Relaxed point defects in AgZnGaS3 (Cm)

Each is one defect in a periodic cell, named by the atoms that it adds and removes. Nearby atoms may have rearranged, and its site needn't be the most stable one. Unless it was free, the lattice is the bulk crystal's, which may come from another functional.

S in place of one Zn atom (Ag8Ga8S25Zn7, charge +1, atomic moments summing to 0.7 μB), loosely relaxed in r2SCAN:
48
Lattice="2.4602 7.5961 -5.1022 2.4602 -7.5961 -5.1022 -10.4739 0 -5.0726" pbc="T T T"
Ag -5.47 0.058 -15.183
S -4.335 0.012 -12.985
Ga -5.124 -1.828 -11.872
Ga -5.132 1.845 -11.863
S -0.766 -0.063 -11.694
Ag -1.65 1.922 -10.162
Ag -1.667 -2 -10.134
S -4.029 -5.48 -9.96
S -3.965 5.526 -9.908
S -4.129 -1.855 -9.812
S 2.456 -0.005 -9.804
S -4.121 1.89 -9.809
Zn -4.587 -3.746 -8.551
Zn 1.949 -1.92 -8.561
Zn 1.941 1.902 -8.554
Zn -4.545 0.017 -8.52
Zn -4.59 3.766 -8.525
S -0.338 -5.714 -7.961
S -0.363 -1.906 -7.974
S -0.371 1.878 -7.983
S -6.869 3.864 -7.974
S -0.317 5.675 -7.963
S -6.858 -3.814 -7.923
S -6.842 0.017 -7.938
Ga -1.067 -3.81 -6.789
Ga -7.561 -1.89 -6.793
Ga -1.099 -0.014 -6.789
Ga -7.575 1.948 -6.832
Ga -1.077 3.783 -6.798
S -3.296 -3.899 -6.638
S 3.126 -1.926 -6.6
S -3.317 -0.007 -6.579
S 3.118 1.928 -6.598
S -3.303 3.842 -6.62
Ag 2.439 -3.812 -5.082
Ag -3.922 -1.993 -5.116
Ag 2.445 0.001 -5.095
Ag -3.995 1.94 -5.087
Ag 2.412 3.848 -5.125
S -0.06 -0.008 -4.76
S -0.079 3.79 -4.753
S -0.069 -3.81 -4.743
Zn -0.465 -1.899 -3.477
S -6.145 -0.02 -3.477
Zn -0.499 1.885 -3.496
Ga -3.363 -0.025 -1.665
S 0.696 -1.842 -1.498
S 0.676 1.908 -1.528

S in place of one Ga atom (Ag8Ga7S25Zn8, charge +1), loosely relaxed in r2SCAN:
48
Lattice="2.4602 7.5961 -5.1022 2.4602 -7.5961 -5.1022 -10.4739 0 -5.0726" pbc="T T T"
S -4.337 0.001 -13.073
Ga -5.076 -1.915 -11.898
Ga -5.081 1.919 -11.903
S 1.196 -0.002 -11.716
S -0.789 0.002 -11.449
Ag -7.955 -3.763 -10.166
Ag 4.775 -0.004 -10.216
Ag -7.962 3.773 -10.155
Ag -1.598 -2.066 -10.116
Ag -1.598 2.07 -10.112
S 2.236 0 -9.862
S -4.077 1.895 -9.851
S -4.075 -1.89 -9.845
Zn -4.501 -3.798 -8.57
Zn -4.5 3.799 -8.57
Zn 1.919 -2.011 -8.548
Zn -4.483 0.004 -8.544
Zn 1.917 2.007 -8.546
S -0.255 -5.461 -8.113
S -0.249 5.452 -8.112
S -6.785 -3.774 -7.93
S -0.344 -1.836 -7.946
S -6.786 0.002 -7.944
S -0.346 1.829 -7.944
S -6.783 3.781 -7.928
Ga -1.011 -3.771 -6.834
Ga -7.525 -1.874 -6.759
Ga -7.526 1.877 -6.762
Ga -1.007 3.766 -6.833
S 3.175 -1.857 -6.653
Ga -1.083 -0.004 -6.719
S -3.253 -3.855 -6.648
S -9.745 -1.897 -6.564
S -3.31 0.001 -6.584
S -9.746 1.895 -6.563
S 3.171 1.867 -6.649
S -3.251 3.858 -6.649
Ag -3.985 -1.967 -5.105
Ag 2.431 0.003 -5.062
Ag -3.983 1.975 -5.113
S 0.018 -3.816 -4.796
S 0.011 3.803 -4.789
S -6.481 -1.893 -4.716
S -0.044 -0.006 -4.704
S -6.48 1.896 -4.72
Zn -0.448 -1.947 -3.464
Zn -6.995 0.003 -3.52
Zn -0.452 1.931 -3.462

Ag in place of one S atom (Ag9Ga8S23Zn8, charge +1), loosely relaxed in r2SCAN:
48
Lattice="2.4602 7.5961 -5.1022 2.4602 -7.5961 -5.1022 -10.4739 0 -5.0726" pbc="T T T"
S -4.272 0.001 -12.976
Ga -5.076 -1.922 -11.873
Ga 1.204 0.004 -11.882
Ga -5.074 1.923 -11.872
Ag -1.272 0.007 -11.558
Ag -1.625 -2.292 -9.96
Ag -1.624 2.299 -9.957
S 2.432 0.001 -9.889
S -4.054 -1.881 -9.827
S -4.053 1.883 -9.825
Zn -4.514 -3.802 -8.573
Zn 2.023 -1.857 -8.595
Zn 2.026 1.86 -8.594
Zn -4.507 3.805 -8.572
Zn -4.49 0 -8.504
S -6.791 -3.817 -7.973
S -6.793 0.002 -7.962
S -6.784 3.818 -7.968
S -0.316 -5.715 -7.949
S -0.287 -1.896 -7.921
S -0.284 1.898 -7.92
S -0.326 5.717 -7.95
Ga -0.994 -3.834 -6.784
Ga -7.536 -1.913 -6.834
Ga -1.058 0.002 -6.77
Ga -7.531 1.915 -6.831
Ga -0.992 3.834 -6.781
S -3.246 -3.872 -6.659
S -3.244 3.872 -6.656
S 3.192 -1.892 -6.622
S -3.281 0 -6.57
S -9.736 1.906 -6.588
S 3.194 1.891 -6.621
Ag 2.428 -3.796 -5.105
Ag -3.93 -1.981 -5.082
Ag -10.433 0 -5.062
Ag 2.45 -0.001 -5.088
Ag -3.928 1.982 -5.081
Ag 2.442 3.793 -5.097
S -6.467 -1.937 -4.799
S -6.463 1.939 -4.795
S -0.053 -3.796 -4.72
S -0.033 0 -4.742
S -0.045 3.801 -4.721
Zn -7.125 -0.001 -3.834
Zn -0.493 -1.881 -3.463
Zn -0.481 1.886 -3.463
S 0.732 -1.906 -1.517

Ag in place of one S atom (Ag9Ga8S23Zn8, charge +3), loosely relaxed in r2SCAN:
48
Lattice="2.4602 7.5961 -5.1022 2.4602 -7.5961 -5.1022 -10.4739 0 -5.0726" pbc="T T T"
S -4.437 -0.005 -12.958
Ga -5.129 1.954 -11.853
Ga -5.141 -1.945 -11.824
Ag -8.003 -3.85 -10.154
Ag -8.029 0.012 -10.133
Ag 4.89 -0.011 -10.14
Ag -8.004 3.829 -10.147
Ag -1.661 -2.27 -10.016
Ag -1.693 2.313 -9.936
S -4.129 5.671 -9.864
S -4.082 -1.903 -9.808
S -4.094 1.869 -9.824
S 2.376 0.003 -9.706
Zn -4.551 -3.801 -8.556
Zn -4.636 3.73 -8.601
Zn 1.945 -1.953 -8.47
Zn -4.51 -0.018 -8.523
Zn 1.985 1.983 -8.496
S -0.299 -5.687 -7.995
S -6.8 0.012 -7.955
S -0.238 5.689 -7.958
S -6.816 -3.806 -7.944
S -0.357 -1.905 -7.943
S -0.321 1.886 -7.943
S -6.849 3.807 -7.923
Ag -2.774 6.246 -7.656
Ga -7.568 -1.888 -6.892
Ga -1.054 -3.798 -6.754
Ga -1.096 -0.011 -6.776
Ga -7.562 1.896 -6.809
Ga -0.964 3.734 -6.717
S -3.25 3.899 -6.671
S -3.281 -3.932 -6.638
S -3.315 0.041 -6.569
S 3.145 1.918 -6.559
S 3.131 -1.907 -6.543
Ag -4.007 -1.963 -5.182
Ag -4.039 1.957 -5.112
S -0.019 -3.824 -4.753
S -0.04 0.031 -4.77
S -6.534 1.904 -4.747
S -0.011 3.831 -4.699
Zn -7.495 0.019 -3.987
Zn -0.278 -1.889 -3.565
Zn -0.408 1.914 -3.486
Ga -2.76 0.032 -1.663
S 0.701 -1.878 -1.514
S 0.699 1.857 -1.496

Ag in place of one S atom (Ag9Ga8S23Zn8, charge -1), relaxed in r2SCAN:
48
Lattice="2.4602 7.5961 -5.1022 2.4602 -7.5961 -5.1022 -10.4739 0 -5.0726" pbc="T T T"
Zn -2.301 0.105 -13.523
S -4.639 0.022 -13.112
Ga -5.096 -1.876 -11.878
Ag -0.916 -1.247 -11.946
Ga -5.111 1.888 -11.814
S -7.312 -1.983 -11.605
Ga 1.194 0.151 -11.497
Ag -1.221 1.314 -11.471
S -7.321 2.006 -11.542
Ag -8.044 3.977 -10.083
S -3.882 1.9 -9.895
S -4.137 -1.884 -9.793
Ag -1.775 -2.603 -9.73
S 2.649 0.037 -9.656
Zn -4.452 3.813 -8.717
Zn -4.439 0.099 -8.553
Zn -4.505 -3.846 -8.538
Zn 2.039 -1.854 -8.525
Zn 1.994 1.872 -8.445
S -0.355 1.894 -8.066
S -6.747 0.042 -7.991
S -6.724 3.868 -7.95
S -0.291 -5.655 -7.932
S -6.791 -3.859 -7.946
S -0.293 -1.872 -7.887
S -0.29 5.737 -7.927
Ga -7.482 -1.897 -6.853
Ga -0.93 3.808 -6.883
Ga -1.024 -3.813 -6.765
Ga -1.056 0.087 -6.798
Ga -7.485 1.946 -6.84
S -3.218 3.847 -6.698
S -3.282 -3.84 -6.561
S -3.283 0.021 -6.568
Ag 2.454 -0.011 -5.112
Ag 2.406 -3.895 -5.026
Ag -4.045 -1.888 -4.99
Ag -4.023 1.953 -5.017
S -6.58 -1.798 -4.78
S -0.046 0.025 -4.762
S -6.55 1.884 -4.772
S -0.062 3.85 -4.767
S -0.064 -3.836 -4.706
Zn -0.534 -1.897 -3.52
Zn -0.507 1.946 -3.517
S 0.768 -1.921 -1.63
S 0.769 1.972 -1.613
Ag 0.099 0.011 -0.233

Ag in place of one S atom (Ag9Ga8S23Zn8, charge -3), loosely relaxed in r2SCAN:
48
Lattice="2.4602 7.5961 -5.1022 2.4602 -7.5961 -5.1022 -10.4739 0 -5.0726" pbc="T T T"
Ag -5.011 -0.036 -14.218
Ga -5.337 1.869 -12.482
Ga -5.249 -1.851 -12.35
S -1.003 0.018 -11.892
Ag -3.583 0.085 -11.868
Ga 1.342 -0.014 -11.478
Ag -1.653 -1.853 -10.249
Ag -1.671 1.874 -10.212
S -4.164 -1.904 -9.899
S -4.191 1.87 -9.904
S 2.93 -0.005 -9.617
Zn -4.483 -3.762 -8.587
Zn -4.469 -0.013 -8.588
Zn -4.504 3.741 -8.598
Zn 2.003 -1.809 -8.495
Zn 1.988 1.805 -8.5
S -6.772 -3.641 -7.972
S -0.353 -1.859 -8.005
S -6.787 0.001 -7.974
S -0.364 1.849 -7.997
S -6.793 3.654 -7.986
S -0.275 -5.664 -7.917
S -0.271 5.651 -7.922
Ga -1.02 -3.802 -6.816
Ga -7.526 -1.86 -6.821
Ga -1.087 -0.011 -6.776
Ga -7.531 1.867 -6.829
Ga -1.029 3.794 -6.815
S -3.256 -3.811 -6.629
S -3.309 -0.006 -6.578
S -3.265 3.8 -6.642
S 3.059 -2.082 -6.5
S -9.727 -1.709 -6.512
S -9.731 1.725 -6.511
S 3.034 2.105 -6.5
Ag 2.486 0.004 -5.199
Ag 2.409 -4.019 -5.023
Ag -3.944 -1.944 -5.009
Ag -3.943 1.939 -5.01
Ag 2.373 4.058 -5.028
S -6.469 -1.954 -4.8
S -6.465 1.942 -4.811
S -0.094 -3.829 -4.713
S -0.05 -0.004 -4.742
S -0.112 3.826 -4.71
Zn -7.062 -0.005 -3.711
Zn -0.463 -1.917 -3.396
Zn -0.467 1.909 -3.392

Ag in place of one S atom (Ag9Ga8S23Zn8, charge +2, atomic moments summing to 0.6 μB), loosely relaxed in r2SCAN:
48
Lattice="2.4602 7.5961 -5.1022 2.4602 -7.5961 -5.1022 -10.4739 0 -5.0726" pbc="T T T"
Ag -5.54 -0.007 -15.254
S -4.414 0.001 -12.98
Ga -5.117 1.944 -11.856
Ga -5.115 -1.938 -11.846
Ag -8.014 -3.812 -10.155
Ag -8.014 0.001 -10.151
Ag -1.623 -2.237 -10.006
Ag -1.634 2.261 -9.976
S -4.085 5.669 -9.864
S -4.061 -1.901 -9.824
S 2.431 0.004 -9.81
S -4.061 1.858 -9.834
Zn -4.519 -3.8 -8.558
Zn 1.992 -1.898 -8.554
Zn 2.011 1.906 -8.55
Zn -4.592 3.728 -8.609
Zn -4.486 -0.022 -8.514
S -0.315 -5.671 -7.972
S -6.787 0.011 -7.958
S -0.217 5.644 -7.957
S -6.792 -3.81 -7.949
S -0.315 -1.894 -7.935
S -0.301 1.853 -7.943
S -6.821 3.808 -7.949
Ag -3.03 6.358 -7.448
Ga -7.549 -1.894 -6.878
Ga -0.951 -7.561 -6.772
Ga -1.027 -3.801 -6.769
Ga -1.074 -0.02 -6.75
Ga -7.554 1.905 -6.821
Ga -0.935 3.758 -6.778
S -3.235 3.872 -6.683
S -3.268 -3.88 -6.631
S -9.743 -1.896 -6.581
S 3.156 -1.905 -6.591
S -3.302 0.013 -6.553
S 3.156 1.915 -6.583
Ag -3.98 1.963 -5.086
Ag 2.433 3.821 -5.082
Ag -3.97 -1.96 -5.046
S -6.502 1.921 -4.772
S -0.023 -3.82 -4.741
S -0.024 0.008 -4.743
S -0.047 3.795 -4.71
Zn -7.389 0.039 -3.917
Zn -0.381 -1.904 -3.508
Zn -0.46 1.883 -3.459
S 0.715 1.889 -1.499

Ag in place of one S atom (Ag9Ga8S23Zn8, charge -2, atomic moments summing to 0.7 μB), loosely relaxed in r2SCAN:
48
Lattice="2.4602 7.5961 -5.1022 2.4602 -7.5961 -5.1022 -10.4739 0 -5.0726" pbc="T T T"
Ag -5.08 -0.083 -14.262
Ga -5.352 1.88 -12.567
Ga -5.15 -1.859 -12.298
Ag -3.539 0.146 -11.93
S -0.692 -0.003 -11.769
Ga 1.558 0 -11.751
Ag -1.704 -1.813 -10.255
Ag -1.735 1.812 -10.242
S -4.177 -1.925 -9.899
S -4.226 1.842 -9.936
S -3.997 5.618 -9.855
S 2.654 0.001 -9.733
Zn -4.498 -0.023 -8.599
Zn -4.512 3.692 -8.583
Zn -4.528 -3.753 -8.545
Zn 1.941 -1.853 -8.502
Zn 1.897 1.857 -8.515
S -6.813 -3.599 -7.969
S -0.397 -1.875 -7.991
S -0.428 1.868 -7.995
S -6.794 3.63 -7.966
S -0.257 -5.672 -7.923
S -6.805 0.01 -7.949
S -0.256 5.669 -7.919
Ga -1.054 -3.789 -6.779
Ga -7.533 -1.833 -6.771
Ga -1.117 -0.01 -6.762
Ga -7.542 1.86 -6.778
Ga -1.066 3.786 -6.781
S -3.281 -3.843 -6.598
S 3.102 -2.019 -6.566
S -3.337 -0.009 -6.58
S 3.02 2.07 -6.558
S -3.292 3.817 -6.617
S -9.743 -1.702 -6.455
S -9.75 1.747 -6.483
Ag 2.49 0.006 -5.181
Ag 2.421 -3.926 -5.068
Ag -3.94 -1.946 -5.025
Ag -3.963 1.934 -5.024
Ag 2.403 3.996 -5.033
S -0.091 -3.807 -4.706
S -0.049 -0.004 -4.741
S -6.475 1.936 -4.747
S -0.102 3.818 -4.711
Zn -6.796 -0.034 -3.596
Zn -0.407 -1.896 -3.375
Zn -0.406 1.903 -3.394

Ag in place of one S atom (Ag9Ga8S23Zn8, charge -4, atomic moments summing to 0.6 μB), relaxed in r2SCAN:
48
Lattice="2.4602 7.5961 -5.1022 2.4602 -7.5961 -5.1022 -10.4739 0 -5.0726" pbc="T T T"
Ag -5.012 -0.07 -14.171
Ga -5.359 1.796 -12.345
Ga -5.235 -1.764 -12.104
S -1.077 0.022 -12.094
Ag -3.548 0.117 -11.84
Ga 1.247 -0.018 -11.42
Ag -1.659 -1.706 -10.277
Ag -1.667 1.727 -10.219
Ag -8.029 -4.138 -10.09
Ag -8.048 4.171 -10.083
S -4.136 -1.966 -9.755
S -4.173 1.913 -9.794
S 2.996 -0.006 -9.564
Zn -4.471 -0.007 -8.56
Zn -4.515 3.804 -8.554
Zn -4.5 -3.853 -8.52
Zn 2.03 -1.802 -8.481
Zn 2.009 1.796 -8.488
S -0.267 -5.667 -7.951
S -6.792 -3.711 -7.958
S -0.349 -1.865 -8.021
S -6.78 0.01 -7.986
S -0.357 1.854 -8.008
S -6.804 3.762 -7.951
S -0.256 5.654 -7.954
Ga -7.507 -1.883 -6.852
Ga -7.518 1.914 -6.866
Ga -1.009 -3.83 -6.84
Ga -1.069 -0.013 -6.793
Ga -1.018 3.824 -6.839
S -3.235 -3.881 -6.587
S -9.715 -1.714 -6.613
S -3.284 -0.007 -6.563
S -9.722 1.732 -6.622
S -3.245 3.862 -6.61
S 3.015 -2.115 -6.454
S 2.979 2.135 -6.456
Ag 2.481 0.002 -5.197
Ag -3.927 -1.968 -5.039
Ag -3.936 1.961 -5.041
S -6.444 1.951 -4.856
S -6.433 -1.971 -4.845
S -0.062 -0.004 -4.761
S -0.069 -3.866 -4.743
S -0.081 3.861 -4.741
Zn -7.326 -0.015 -3.913
Zn -0.458 -1.957 -3.454
Zn -0.472 1.95 -3.455

Ag in place of one Zn atom (Ag9Ga8S24Zn7, charge -1), relaxed in r2SCAN:
48
Lattice="2.4602 7.5961 -5.1022 2.4602 -7.5961 -5.1022 -10.4739 0 -5.0726" pbc="T T T"
S -4.464 -0.001 -13.009
Ga -5.125 -1.872 -11.867
Ga -5.126 1.87 -11.868
Ga 1.399 0.001 -11.81
S -0.763 0.005 -11.534
Ag -1.564 -1.934 -10.143
Ag -8.018 -0.001 -10.144
Ag -1.573 1.943 -10.143
S -4.072 -1.887 -9.84
S 2.488 0.002 -9.805
S -4.077 1.88 -9.839
Zn -4.502 -3.813 -8.606
Zn -4.505 -0.004 -8.562
Zn -4.507 3.804 -8.603
Zn 1.978 -1.879 -8.547
Zn 1.976 1.882 -8.545
S -6.81 -3.863 -7.984
S -6.811 3.859 -7.983
S -0.308 -5.711 -7.934
S -0.324 -1.906 -7.937
S -6.79 -0.002 -7.948
S -0.327 1.908 -7.938
S -0.309 5.714 -7.934
Ga -1.078 -3.815 -6.8
Ga -7.499 -1.953 -6.81
Ga -1.081 0 -6.8
Ga -7.498 1.948 -6.809
Ga -1.081 3.815 -6.801
S -3.294 -3.803 -6.643
S 3.125 -1.944 -6.57
S -3.295 0.001 -6.603
S 3.125 1.943 -6.569
S -3.297 3.805 -6.641
Ag 2.405 -3.883 -5.08
Ag -3.962 -1.922 -5.058
Ag -10.413 0 -5.088
Ag -3.968 1.924 -5.056
Ag 2.404 3.882 -5.08
S -6.45 -2.019 -4.841
S -0.056 0 -4.764
S -6.455 2.003 -4.838
S -0.085 -3.819 -4.745
S -0.087 3.818 -4.745
Zn -0.484 -1.9 -3.486
Ag -6.945 -0.015 -3.458
Zn -0.482 1.9 -3.485
S 0.744 -1.897 -1.563
S 0.745 1.895 -1.562

Ag in place of one Ga atom (Ag9Ga7S24Zn8, charge -2), loosely relaxed in r2SCAN:
48
Lattice="2.4602 7.5961 -5.1022 2.4602 -7.5961 -5.1022 -10.4739 0 -5.0726" pbc="T T T"
Zn -2.112 -0.003 -13.579
S -4.445 -0.001 -13.032
Ga -5.107 -1.889 -11.833
Ga -5.107 1.886 -11.833
S -1.043 -0.001 -11.663
S -7.315 -1.968 -11.601
S -7.315 1.968 -11.603
Ag -1.573 1.893 -10.154
Ag -7.997 -3.917 -10.106
Ag -1.563 -1.894 -10.15
Ag -7.997 3.92 -10.112
S -4.084 -1.919 -9.801
S -4.088 1.918 -9.799
S 2.473 -0.001 -9.712
Zn -4.461 -3.842 -8.543
Zn 2.006 -1.849 -8.533
Zn -4.461 -0.002 -8.54
Zn 2.003 1.845 -8.533
Zn -4.464 3.842 -8.543
S -0.268 -5.526 -8.092
S -0.269 5.53 -8.089
S -6.777 0 -7.955
S -6.775 -3.831 -7.905
S -0.317 -1.862 -7.947
S -0.319 1.862 -7.95
S -6.777 3.829 -7.907
Ga -1.008 -3.812 -6.852
Ga -1.008 3.813 -6.854
Ga -7.526 -1.902 -6.784
Ga -1.054 0.001 -6.786
Ga -7.526 1.901 -6.784
S -3.246 -3.815 -6.624
S -3.287 0.002 -6.588
S -3.246 3.814 -6.627
Ag -4.041 -1.946 -5.095
Ag 2.426 0.001 -5.091
Ag -4.046 1.95 -5.094
S -0.01 -3.867 -4.781
S -0.01 3.864 -4.782
S -6.539 -1.868 -4.741
S -0.064 -0.002 -4.734
S -6.541 1.866 -4.741
Zn -0.51 -1.984 -3.531
Zn -0.508 1.981 -3.533
Ag -3.515 0.005 -1.783
S 0.738 -1.877 -1.581
S 0.737 1.883 -1.583
Ag -0.039 0.007 -0.037

Ag in place of one Ga atom (Ag9Ga7S24Zn8, charge -1, atomic moments summing to 0.8 μB), loosely relaxed in r2SCAN:
48
Lattice="2.4602 7.5961 -5.1022 2.4602 -7.5961 -5.1022 -10.4739 0 -5.0726" pbc="T T T"
S -4.434 -0.005 -13.034
Ga -5.111 -1.897 -11.837
Ga -5.113 1.884 -11.838
S -1.025 0.008 -11.668
S -7.317 -1.96 -11.604
S -7.318 1.962 -11.599
Ag -1.555 -1.886 -10.182
Ag 4.851 0.005 -10.223
Ag -1.555 1.902 -10.175
Ag -7.995 -3.907 -10.104
Ag -7.989 3.913 -10.103
S -4.075 -1.926 -9.8
S -4.07 1.896 -9.802
S 2.431 0.006 -9.728
Zn -4.487 -3.841 -8.544
Zn 2.007 -1.846 -8.53
Zn -4.481 -0.016 -8.537
Zn 2.005 1.853 -8.526
Zn -4.481 3.818 -8.549
Zn -4.583 7.581 -8.522
S -0.253 -5.524 -8.098
S -0.278 5.545 -8.1
S -6.781 -0.005 -7.95
S -6.785 -3.828 -7.897
S -0.332 -1.862 -7.948
S -0.333 1.883 -7.943
S -6.776 3.818 -7.898
Ga -0.983 -3.816 -6.834
Ga -7.538 -1.898 -6.782
Ga -1.058 0.007 -6.779
Ga -7.529 1.889 -6.779
Ga -0.995 3.836 -6.83
S -3.244 -3.872 -6.621
S -3.297 -0.002 -6.584
S -3.256 3.864 -6.612
Ag -4.022 -1.968 -5.131
Ag 2.433 0 -5.087
Ag -4.019 1.953 -5.116
S -0.012 -3.855 -4.765
S -0.006 3.865 -4.769
S -6.528 -1.888 -4.736
S -0.059 0.002 -4.74
S -6.527 1.868 -4.731
Zn -0.497 -1.963 -3.521
Zn -0.478 1.971 -3.523
Ag -3.531 0.022 -1.827
S 0.727 -1.873 -1.56
S 0.735 1.88 -1.558

Zn in place of one S atom (Ag8Ga8S23Zn9, charge +2), relaxed in r2SCAN:
48
Lattice="2.4602 7.5961 -5.1022 2.4602 -7.5961 -5.1022 -10.4739 0 -5.0726" pbc="T T T"
S -4.4 0.006 -12.991
Ga -5.126 -1.926 -11.862
Ga -5.12 1.939 -11.868
Ag -7.984 -3.797 -10.155
Ag 4.891 0.004 -10.202
Ag -8.01 0.002 -10.14
Ag -1.645 2.309 -9.956
Ag -1.689 -2.392 -9.905
S 2.376 -0.005 -9.876
S -4.089 -1.895 -9.826
S -4.064 1.864 -9.843
Zn -4.62 3.738 -8.656
Zn 1.991 -1.885 -8.586
Zn 2.02 1.874 -8.582
Zn -4.523 -3.796 -8.548
Zn -4.475 -0.008 -8.505
S -0.341 -5.696 -7.971
S -6.776 0.015 -7.951
S -6.827 3.815 -7.959
S -0.185 5.65 -7.968
S -6.787 -3.799 -7.933
S -0.313 -1.908 -7.922
S -0.297 1.848 -7.946
Zn -3.004 6.257 -7.324
Ga -1.12 -7.57 -6.815
Ga -1.013 -3.819 -6.755
Ga -7.524 -1.882 -6.849
Ga -7.554 1.911 -6.825
Ga -0.874 3.771 -6.801
S -3.21 3.973 -6.755
Ga -1.069 -0.023 -6.744
S -3.257 -3.872 -6.633
S -9.716 -1.895 -6.561
S 3.147 -1.891 -6.614
S 3.153 1.903 -6.603
S -3.296 0.05 -6.547
Ag -3.976 2.009 -5.091
Ag 2.418 3.802 -5.099
Ag -3.927 -1.952 -5.037
S -6.492 1.94 -4.778
S 0.003 -3.832 -4.739
S -6.484 -1.894 -4.721
S -0.019 -0.006 -4.737
S -0.062 3.777 -4.707
Zn -7.366 0.059 -3.907
Zn -0.36 -1.923 -3.49
Zn -0.486 1.856 -3.445
S 0.718 1.895 -1.502

Zn in place of one S atom (Ag8Ga8S23Zn9, charge -2), relaxed in r2SCAN:
48
Lattice="2.4602 7.5961 -5.1022 2.4602 -7.5961 -5.1022 -10.4739 0 -5.0726" pbc="T T T"
Zn -4.244 0.008 -13.196
Ga -5.217 -1.761 -11.991
Ga -5.239 1.755 -11.983
S -0.797 -0.003 -11.841
Ga 1.408 0.003 -11.816
Ag -1.686 -1.775 -10.226
Ag -7.989 -0.008 -10.21
Ag -1.682 1.764 -10.222
Ag -8.076 -3.938 -9.995
Ag -8.084 3.99 -9.997
S -4.151 -1.904 -9.821
S -4.149 1.898 -9.825
S 2.439 0.005 -9.738
Zn -4.525 -3.812 -8.585
Zn -4.485 -0.001 -8.571
Zn -4.53 3.805 -8.59
Zn 1.917 -1.897 -8.458
Zn 1.92 1.904 -8.444
S -0.414 -1.888 -7.977
S -6.785 -0.001 -7.954
S -0.415 1.89 -7.976
S -0.244 -5.704 -7.899
S -6.777 -3.778 -7.909
S -6.784 3.768 -7.914
S -0.245 5.709 -7.899
Ga -1.077 -3.811 -6.789
Ga -7.391 -1.911 -6.797
Ga -1.1 0.001 -6.767
Ga -7.401 1.905 -6.793
Ga -1.081 3.813 -6.792
S -3.283 -3.89 -6.617
S -9.646 -1.949 -6.613
S -3.306 0.002 -6.566
S -9.654 1.942 -6.588
S -3.286 3.885 -6.622
S 3.004 -2.056 -6.493
S 2.992 2.064 -6.469
Ag -3.834 -1.975 -5.059
Ag -3.833 1.978 -5.052
S -6.32 -1.973 -4.801
S -6.315 1.97 -4.804
S -0.109 -3.837 -4.72
S -0.052 0.004 -4.737
S -0.111 3.838 -4.722
Zn -6.98 0.001 -3.703
Zn -0.415 -1.909 -3.456
Zn -0.407 1.916 -3.444
Ag -0.073 -0.019 -0.271

Zn in place of one S atom (Ag8Ga8S23Zn9, charge -4), relaxed in r2SCAN:
48
Lattice="2.4602 7.5961 -5.1022 2.4602 -7.5961 -5.1022 -10.4739 0 -5.0726" pbc="T T T"
Zn -4.14 0.003 -12.809
S -1.82 0.002 -12.087
Ga -5.154 -1.783 -11.779
Ga -5.164 1.783 -11.783
Ga 0.718 0.017 -11.405
Ag -1.608 -1.647 -10.165
Ag -1.613 1.648 -10.158
Ag -8.033 -4.157 -10.061
Ag -8.053 4.163 -10.061
S 2.844 -0.001 -9.681
S -4.103 -2.007 -9.638
S -4.109 1.997 -9.642
Zn -4.513 -3.944 -8.486
Zn 2.149 -1.794 -8.474
Zn -4.45 -0.003 -8.533
Zn 2.149 1.799 -8.481
Zn -4.517 3.932 -8.493
S -0.295 -5.692 -7.951
S -0.289 -1.86 -7.988
S -6.761 0.002 -8.018
S -0.29 1.869 -7.988
S -0.296 5.699 -7.951
S -6.792 -3.868 -7.93
S -6.796 3.866 -7.935
Ga -0.992 -3.845 -6.866
Ga -7.455 -1.953 -6.939
Ga -7.459 1.954 -6.937
Ga -0.997 3.853 -6.867
Ga -1.041 0.004 -6.809
S -3.214 -3.954 -6.577
S -3.254 0.002 -6.553
S -3.219 3.951 -6.582
S 3.061 -2.115 -6.412
S 3.056 2.122 -6.413
Ag 2.467 0.003 -5.196
Ag -3.859 -2.011 -5.08
Ag -3.865 2.015 -5.076
S -6.38 -1.97 -4.927
Ag -9.973 -0.01 -4.915
S -6.384 1.959 -4.923
S -0.061 -3.865 -4.769
S -0.057 0 -4.772
S -0.074 3.87 -4.765
Zn -7.429 -0.01 -4.25
Zn -0.542 -1.953 -3.54
Zn -0.54 1.954 -3.539
S 0.791 -1.865 -1.686
S 0.787 1.858 -1.682

Zn in place of one S atom (Ag8Ga8S23Zn9, charge +1, atomic moments summing to 0.6 μB), relaxed in r2SCAN:
48
Lattice="2.4602 7.5961 -5.1022 2.4602 -7.5961 -5.1022 -10.4739 0 -5.0726" pbc="T T T"
S -4.439 -0.001 -13.064
Zn -0.827 -1.062 -12.038
Ga -5.107 -1.907 -11.897
Ga -5.114 1.899 -11.893
Ga 1.348 -0.03 -11.835
Ag -8.033 3.834 -10.123
Ag -1.638 2.262 -10.012
S -4.066 1.862 -9.851
Ag -1.738 -2.416 -9.832
S -4.124 -1.907 -9.824
S 2.483 0.012 -9.833
Zn -4.555 3.804 -8.686
Zn -4.531 -3.854 -8.579
Zn 2.026 -1.867 -8.587
Zn 2.03 1.879 -8.562
Zn -4.497 -0.004 -8.513
S -0.334 -5.734 -7.976
S -6.797 -3.841 -7.974
S -6.791 0 -7.98
S -0.302 1.875 -7.967
S -0.29 -1.91 -7.918
S -6.778 3.802 -7.932
Ga -7.527 -1.918 -6.862
Ga -1.009 -3.857 -6.787
Ga -1.069 -0.004 -6.775
Ga -7.525 1.877 -6.798
Ga -0.913 3.823 -6.829
S -3.253 -3.87 -6.66
S -3.216 4.036 -6.732
S 3.161 -1.922 -6.608
S -3.292 0.057 -6.569
S 3.157 1.927 -6.581
Ag 2.457 -3.837 -5.1
Ag -3.966 -1.948 -5.083
Ag 2.459 -0.006 -5.105
Ag -3.97 2.058 -5.124
S -0.02 -3.836 -4.756
S -6.499 -1.905 -4.826
S -0.025 0.003 -4.764
S -6.489 1.863 -4.749
S -0.058 3.8 -4.737
Zn -7.139 -0.018 -3.567
Zn -0.413 -1.917 -3.522
Zn -0.491 1.879 -3.479
S -2.677 -1.923 -2.906
S 0.743 -1.936 -1.554
S 0.737 1.902 -1.548
Ag 0.038 -0.019 -0.083
